Relaxed structures: Fm-3m Ir(111) on I4/mcm Co2B(101)

7 cells of Ir(111) on 3 of Co2B(101), with [1-21] along [010]; the film is strained by +4.7% and +2.7% in the plane and −1.6% along its normal. The learned potential PET-MAD placed the film on the substrate, for up to three pairs of terminations. DFT then relaxed up to 6 Å on each side of the interface, with the rest of the substrate held and the rest of the film rigid, and the same atoms of each slab alone.

The interface (B21Co42Ir42), relaxed in r2SCAN+rVV10:
105
Lattice="-2.9654 3.9182 0 -6.2829 -7.8363 0 0 0 35.84" pbc="T T F"
Co -8.274 -4.219 6.54
Co -4.203 -4.219 6.54
Co -3.097 -0.301 6.54
B -7.237 -2.396 6.802
B -3.166 -2.396 6.802
B -2.06 1.522 6.802
Co -6.308 -5.812 7.064
Co -5.202 -1.894 7.064
Co -4.096 2.024 7.064
Co -6.308 -3.736 8.146
Co -5.202 0.182 8.146
Co -1.131 0.182 8.146
B -8.343 -3.233 8.408
B -4.272 -3.233 8.408
B -3.166 0.685 8.408
Co -4.341 -5.329 8.67
Co -3.236 -1.411 8.67
Co -2.13 2.508 8.67
Co -6.414 -5.893 9.752
Co -5.309 -1.975 9.752
Co -4.203 1.944 9.752
B -5.378 -4.07 10.014
B -4.272 -0.152 10.014
B -0.201 -0.152 10.014
Co -7.413 -3.568 10.276
Co -3.342 -3.568 10.276
Co -2.236 0.351 10.276
Co -4.448 -5.41 11.358
Co -3.342 -1.491 11.358
Co -2.236 2.427 11.358
B -6.484 -4.907 11.62
B -5.378 -0.989 11.62
B -1.307 -0.989 11.62
Co -6.553 -7.003 11.881
Co -5.447 -3.085 11.881
Co -4.341 0.834 11.881
Co -7.527 -3.665 12.97
Co -3.452 -3.663 12.965
Co -2.341 0.267 12.959
B -7.588 -5.756 13.247
B -6.492 -1.841 13.232
B -2.406 -1.835 13.209
Co -5.564 -5.237 13.49
Co -4.444 -1.342 13.486
Co -3.335 2.596 13.492
Co -4.429 0.738 14.534
Co -6.649 -7.086 14.591
Co -5.537 -3.18 14.578
B -3.514 -2.68 14.846
B -7.619 -2.628 14.794
B -2.438 1.246 14.823
Co -7.696 -4.737 15.131
Co -6.56 -0.853 15.106
Co -2.448 -0.873 15.081
Co -4.543 -1.44 16.192
Co -5.718 -5.273 16.263
B -3.486 0.355 16.325
Co -3.477 2.507 16.298
B -4.585 -3.508 16.494
B -8.706 -3.574 16.643
Co -2.574 -3.072 16.627
Co -6.706 -2.906 16.591
Co -1.504 0.942 16.607
Ir -7.815 -5.153 18.35
Ir -5.933 -1.019 18.427
Ir -3.625 0.829 18.38
Ir -5.298 -6.398 18.492
Ir -5.385 -3.74 18.479
Ir -3.405 -1.872 18.534
Ir -1.108 -0.402 18.569
Ir -7.148 -3.829 20.641
Ir -4.935 -2.192 20.645
Ir -2.702 -0.476 20.642
Ir -5.311 0.622 20.61
Ir -6.808 -6.632 20.656
Ir -4.524 -5.007 20.671
Ir -3.013 2.272 20.651
Ir -6.165 -5.152 22.814
Ir -8.769 -4.02 22.804
Ir -3.945 -3.474 22.803
Ir -6.519 -2.374 22.827
Ir -1.708 -1.81 22.794
Ir -4.324 -0.671 22.809
Ir -2.1 0.984 22.834
Ir -7.768 -5.338 24.993
Ir -5.549 -3.659 24.993
Ir -8.141 -2.54 24.993
Ir -3.33 -1.98 24.993
Ir -5.922 -0.86 24.993
Ir -1.111 -0.301 24.993
Ir -3.704 0.819 24.993
Ir -6.783 -6.636 27.164
Ir -4.564 -4.957 27.164
Ir -7.157 -3.838 27.164
Ir -4.938 -2.159 27.164
Ir -2.719 -0.479 27.164
Ir -5.311 0.64 27.164
Ir -3.092 2.319 27.164
Ir -6.177 -5.138 29.27
Ir -8.769 -4.018 29.27
Ir -3.958 -3.459 29.27
Ir -6.55 -2.339 29.27
Ir -1.739 -1.779 29.27
Ir -4.331 -0.66 29.27
Ir -2.112 1.019 29.27

The strained slab of Fm-3m Ir(111) alone (Ir42), relaxed in r2SCAN+rVV10:
42
Lattice="-2.9654 3.9182 0 -6.2829 -7.8363 0 0 0 24" pbc="T T F"
Ir -7.756 -5.378 6.643
Ir -5.537 -3.699 6.643
Ir -8.129 -2.58 6.643
Ir -3.318 -2.02 6.643
Ir -5.91 -0.901 6.643
Ir -1.1 -0.341 6.643
Ir -3.692 0.779 6.643
Ir -6.771 -6.671 8.753
Ir -4.552 -4.992 8.753
Ir -7.144 -3.873 8.753
Ir -4.926 -2.193 8.753
Ir -2.707 -0.514 8.753
Ir -5.299 0.605 8.753
Ir -3.08 2.285 8.753
Ir -6.156 -5.166 10.915
Ir -8.748 -4.046 10.915
Ir -3.937 -3.486 10.915
Ir -6.529 -2.367 10.915
Ir -1.718 -1.807 10.915
Ir -4.31 -0.688 10.915
Ir -2.091 0.992 10.915
Ir -7.767 -5.356 13.102
Ir -5.548 -3.676 13.102
Ir -8.14 -2.557 13.102
Ir -3.329 -1.997 13.102
Ir -5.921 -0.878 13.102
Ir -1.111 -0.318 13.102
Ir -3.703 0.801 13.102
Ir -6.782 -6.654 15.273
Ir -4.564 -4.975 15.273
Ir -7.156 -3.855 15.273
Ir -4.937 -2.176 15.273
Ir -2.718 -0.497 15.273
Ir -5.31 0.623 15.273
Ir -3.091 2.302 15.273
Ir -6.176 -5.155 17.379
Ir -8.768 -4.036 17.379
Ir -3.957 -3.476 17.379
Ir -6.549 -2.357 17.379
Ir -1.738 -1.797 17.379
Ir -4.33 -0.677 17.379
Ir -2.111 1.002 17.379
